Relaxed structures: Pmna PdP2O6(010) on Fm-3m PbS(100)

1 cell of PdP2O6(010) on 3 of PbS(100), with [001] along [011]; the film is strained by +1.3% and +0.5% in the plane and −0.2% along its normal. The learned potential PET-MAD placed the film on the substrate, for up to three pairs of terminations. DFT then relaxed up to 6 Å on each side of the interface, with the rest of the substrate held and the rest of the film rigid, and the same atoms of each slab alone.

The interface (60 O, 20 P, 24 Pb, 10 Pd and 24 S atoms), relaxed in r2SCAN+rVV10:
138
Lattice="4.2033 0 0 0 12.6099 0 0 0 61.44" pbc="T T F"
S 0.006 0.008 7.002
Pb 2.106 2.104 6.956
S 0.006 4.211 7.002
Pb 2.106 6.307 6.956
S 0.006 8.414 7.002
Pb 2.106 10.511 6.956
S 2.107 2.099 9.733
S 2.107 6.302 9.733
S 2.107 10.505 9.733
Pb 0.003 4.201 9.777
Pb 0.003 8.404 9.777
Pb 0.003 12.607 9.777
S 0 0 12.886
Pb 2.102 2.102 12.886
S 0 4.203 12.886
Pb 2.102 6.305 12.886
S 0 8.407 12.886
Pb 2.102 10.508 12.886
Pb 0 0 15.858
S 2.102 2.102 15.858
Pb 0 4.203 15.858
S 2.102 6.305 15.858
Pb 0 8.407 15.858
S 2.102 10.508 15.858
S 0 0 18.83
Pb 2.102 2.102 18.83
S 0 4.203 18.83
Pb 2.102 6.305 18.83
S 0 8.407 18.83
Pb 2.102 10.508 18.83
Pb 0 0 21.802
S 2.102 2.102 21.802
Pb 0 4.203 21.802
S 2.102 6.305 21.802
Pb 0 8.407 21.802
S 2.102 10.508 21.802
S 4.194 0.011 24.762
Pb 2.099 2.112 24.835
S 0 4.19 24.799
Pb 2.11 6.244 24.886
S 4.194 8.405 24.88
Pb 2.101 10.558 24.884
S 2.034 2.077 27.536
S 2.038 6.298 27.619
S 2.031 10.492 27.636
Pb 0.08 8.423 27.684
Pb 0.071 0.049 27.854
Pb 0.194 4.197 27.962
O 0.278 0.505 30.281
O 1.073 4.114 30.279
O 2.797 2.329 30.637
P 3.832 1.324 31.331
P 1.729 3.302 31.328
O 0.691 2.302 32.025
O 3.05 0.648 32.431
O 2.497 3.995 32.428
Pd 1.732 5.414 33.588
Pd 3.794 11.82 33.583
O 0.972 6.927 34.697
O 0.332 10.293 34.686
O 0.399 0.612 34.831
O 0.915 4.005 34.822
O 2.753 8.612 35.115
O 2.758 2.31 35.177
P 1.696 7.632 35.801
P 3.811 9.596 35.795
P 3.814 1.34 35.876
P 1.702 3.282 35.873
O 0.652 8.616 36.5
O 0.656 2.313 36.598
O 3.067 10.357 36.847
O 3.04 0.593 36.92
O 2.474 4.033 36.916
O 2.44 6.878 36.858
Pd 1.704 5.463 38.074
Pd 3.81 11.765 38.068
O 0.95 4.033 39.25
O 0.943 6.893 39.244
O 0.368 10.33 39.23
O 0.366 0.574 39.252
O 2.765 2.31 39.613
O 2.761 8.608 39.605
P 3.812 1.323 40.3
P 1.712 3.29 40.3
P 1.706 7.632 40.295
P 3.811 9.595 40.288
O 0.663 2.303 40.985
O 0.66 8.619 40.984
O 2.464 6.885 41.346
O 3.049 10.345 41.333
O 3.047 0.588 41.355
O 2.469 4.038 41.351
Pd 1.704 5.463 42.523
Pd 3.81 11.765 42.516
O 0.366 0.574 43.7
O 0.95 4.033 43.699
O 0.943 6.893 43.693
O 0.368 10.33 43.679
O 2.765 2.31 44.062
O 2.761 8.608 44.054
P 3.812 1.323 44.749
P 1.712 3.29 44.748
P 1.706 7.632 44.744
P 3.811 9.595 44.737
O 0.663 2.303 45.434
O 0.66 8.619 45.433
O 3.047 0.588 45.803
O 2.469 4.038 45.799
O 2.464 6.885 45.794
O 3.049 10.345 45.782
Pd 1.704 5.463 46.971
Pd 3.81 11.765 46.965
O 0.366 0.574 48.149
O 0.95 4.033 48.147
O 0.943 6.893 48.141
O 0.368 10.33 48.127
O 2.756 8.611 48.446
O 2.765 2.31 48.542
P 3.817 1.315 49.226
P 1.709 3.301 49.222
P 1.71 7.649 49.175
P 3.802 9.58 49.164
O 0.664 2.307 49.902
O 0.654 8.617 49.864
O 2.517 6.921 50.211
O 2.999 10.324 50.19
O 3.124 0.594 50.339
O 2.406 4.037 50.323
Pd 3.909 11.642 51.436
Pd 1.657 5.58 51.457
O 0.494 10.098 52.3
O 0.898 7.086 52.405
O 2.79 8.621 52.94
P 3.88 9.63 53.539
P 1.716 7.631 53.61
O 0.69 8.656 54.297
O 3.302 10.72 54.324
O 2.316 6.636 54.489

The strained slab of Pmna PdP2O6(010) alone (60 O, 20 P and 10 Pd atoms), relaxed in r2SCAN+rVV10:
90
Lattice="4.2033 0 0 0 12.6099 0 0 0 38.4" pbc="T T F"
O 0.221 0.347 7.472
O 2.793 2.35 7.649
O 1.17 4.37 7.559
P 3.821 1.339 8.35
P 1.769 3.33 8.389
O 0.693 2.324 9.021
O 2.998 0.811 9.556
O 2.586 3.813 9.614
Pd 1.773 5.327 10.482
Pd 3.78 11.913 10.46
O 0.991 6.924 11.49
O 0.313 10.308 11.484
O 0.397 0.578 11.767
O 0.922 4.048 11.771
O 2.756 8.616 11.943
O 2.76 2.311 12.081
P 1.694 7.629 12.608
P 3.813 9.608 12.607
P 3.804 1.341 12.785
P 1.716 3.281 12.788
O 0.651 8.619 13.301
O 0.658 2.31 13.49
O 2.413 6.869 13.681
O 3.091 10.371 13.675
O 3.021 0.608 13.832
O 2.5 4.011 13.835
Pd 1.707 5.463 14.941
Pd 3.813 11.766 14.934
O 0.369 0.575 16.118
O 0.953 4.034 16.116
O 0.946 6.894 16.11
O 0.371 10.331 16.096
O 2.769 2.311 16.48
O 2.764 8.608 16.472
P 3.815 1.323 17.166
P 1.715 3.291 17.166
P 1.709 7.633 17.162
P 3.814 9.595 17.154
O 0.666 2.304 17.851
O 0.663 8.62 17.85
O 3.05 0.589 18.221
O 2.472 4.039 18.217
O 2.467 6.886 18.212
O 3.052 10.346 18.2
Pd 1.707 5.463 19.389
Pd 3.813 11.766 19.383
O 0.371 10.331 20.545
O 0.369 0.575 20.567
O 0.953 4.034 20.565
O 0.946 6.894 20.559
O 2.769 2.311 20.928
O 2.764 8.608 20.92
P 3.815 1.323 21.615
P 1.715 3.291 21.615
P 1.709 7.633 21.61
P 3.814 9.595 21.603
O 0.666 2.304 22.3
O 0.663 8.62 22.299
O 3.052 10.346 22.649
O 3.05 0.589 22.67
O 2.472 4.039 22.666
O 2.467 6.886 22.661
Pd 1.707 5.463 23.838
Pd 3.813 11.766 23.831
O 0.369 0.575 25.015
O 0.953 4.034 25.014
O 0.946 6.894 25.008
O 0.371 10.331 24.994
O 2.759 8.611 25.312
O 2.768 2.31 25.408
P 1.713 7.65 26.041
P 3.805 9.581 26.03
P 3.82 1.315 26.092
P 1.712 3.302 26.089
O 0.657 8.618 26.73
O 0.668 2.308 26.769
O 2.52 6.922 27.077
O 3.002 10.325 27.056
O 3.127 0.595 27.206
O 2.409 4.037 27.189
Pd 1.66 5.58 28.323
Pd 3.912 11.643 28.302
O 0.497 10.098 29.167
O 0.901 7.086 29.271
O 2.793 8.622 29.807
P 3.883 9.631 30.406
P 1.719 7.632 30.477
O 0.693 8.657 31.164
O 3.305 10.721 31.19
O 2.319 6.637 31.355
